Relaxed surfaces of MgB2C (Amm2)

Miller indices refer to the conventional cell with roughly a = 3.6 Å, b = 8.5 Å, c = 4.9 Å. A slab's termination, or an adsorbate's site, needn't be the most stable one. Unless it was free, the lattice is the bulk crystal's, which may come from another functional.

A (100) slab (12 B, 6 C and 6 Mg atoms), relaxed in r2SCAN:
24
Lattice="4.9232 0 0 -2.4616 4.3044 0 0 0 25.0676" pbc="T T F"
Mg 0.01 2.861 7.353
B 3.387 0.004 8.945
B 3.227 2.809 8.909
B -0.83 4.3 8.914
C 4.095 1.443 8.969
B 0.793 1.453 8.973
C 1.62 2.853 8.983
Mg 2.458 1.409 10.712
Mg -0.007 2.889 10.726
B 1.653 0 12.534
B 3.38 0 12.534
C -0.827 1.454 12.531
B 0.787 1.471 12.538
B 3.248 2.833 12.53
C 1.634 2.851 12.537
Mg 2.455 1.415 14.342
Mg -0.004 2.896 14.356
C 4.081 1.451 16.085
C 1.634 2.861 16.099
B 3.255 2.851 16.095
B 0.926 4.3 16.123
B 1.631 0.004 16.154
B 0.765 1.495 16.159
Mg 2.472 1.443 17.714

A (100) slab (12 B, 6 C and 6 Mg atoms), relaxed in r2SCAN with the first 8 atoms held:
24
Lattice="4.9232 0 0 -2.4616 4.3044 0 0 0 23.2764" pbc="T T F"
Mg 2.456 1.408 10.743
Mg -0.006 2.896 10.743
B 1.649 0 12.534
B 3.377 0 12.534
B 0.784 1.465 12.534
C 4.093 1.45 12.534
B 3.245 2.839 12.534
C 1.632 2.854 12.534
Mg 2.462 1.425 7.134
Mg 0 2.88 7.134
B 1.66 0 8.903
B 3.385 0 8.945
B 0.789 1.469 8.932
B 3.251 2.835 8.932
C -0.82 1.449 8.953
C 1.641 2.856 8.953
Mg 2.464 1.433 14.367
Mg 0.003 2.871 14.367
B 1.578 0 16.115
B 3.46 0 16.055
C 4.067 1.438 16.069
C 1.606 2.867 16.069
B 0.805 1.517 16.186
B 3.267 2.788 16.186

A (110) slab (28 B, 14 C and 14 Mg atoms), relaxed in r2SCAN:
56
Lattice="4.9232 0 0 0 9.3244 0 0 0 25.3688" pbc="T T F"
Mg 0.03 8.266 7.253
B 0.524 2.986 7.497
C 4.131 3.485 7.575
B 1.752 2.035 7.751
B 3.426 2.066 7.834
B 0.822 0.729 8.333
C 4.122 0.731 8.333
Mg 4.813 5.385 8.258
Mg 2.457 4.006 8.83
B 3.236 8.773 8.762
C 1.654 8.767 8.864
B 4.099 7.372 9.243
B 0.935 7.398 9.302
C 1.633 6.038 9.849
B 3.239 6.039 9.892
Mg 2.472 1.431 9.965
Mg 0.008 0.078 10.477
B 0.778 4.794 10.465
C 4.092 4.808 10.522
B 1.654 3.448 11.04
B 3.376 3.459 11.059
Mg 4.91 6.799 11.539
B 0.783 2.099 11.619
C 4.101 2.112 11.608
B 3.254 0.833 12.142
Mg 2.462 5.428 12.132
C 1.641 0.825 12.162
B 0.923 8.792 12.684
B 4.123 8.792 12.684
Mg 2.462 2.831 13.237
C 1.641 7.434 13.206
B 3.254 7.425 13.227
B 0.783 6.16 13.749
Mg 4.91 1.46 13.83
C 4.101 6.147 13.761
B 1.654 4.811 14.329
B 3.376 4.8 14.31
C 4.092 3.45 14.847
B 0.778 3.465 14.904
Mg 0.008 8.18 14.891
Mg 2.472 6.828 15.403
C 1.633 2.221 15.52
B 3.239 2.22 15.477
B 0.935 0.86 16.067
B 4.099 0.887 16.126
Mg 2.457 4.253 16.539
C 1.654 8.816 16.505
B 3.236 8.81 16.607
B 0.822 7.529 17.035
C 4.122 7.528 17.035
Mg 4.813 2.873 17.11
B 3.426 6.192 17.535
B 1.752 6.224 17.618
C 4.131 4.774 17.794
B 0.524 5.272 17.871
Mg 0.03 9.317 18.116
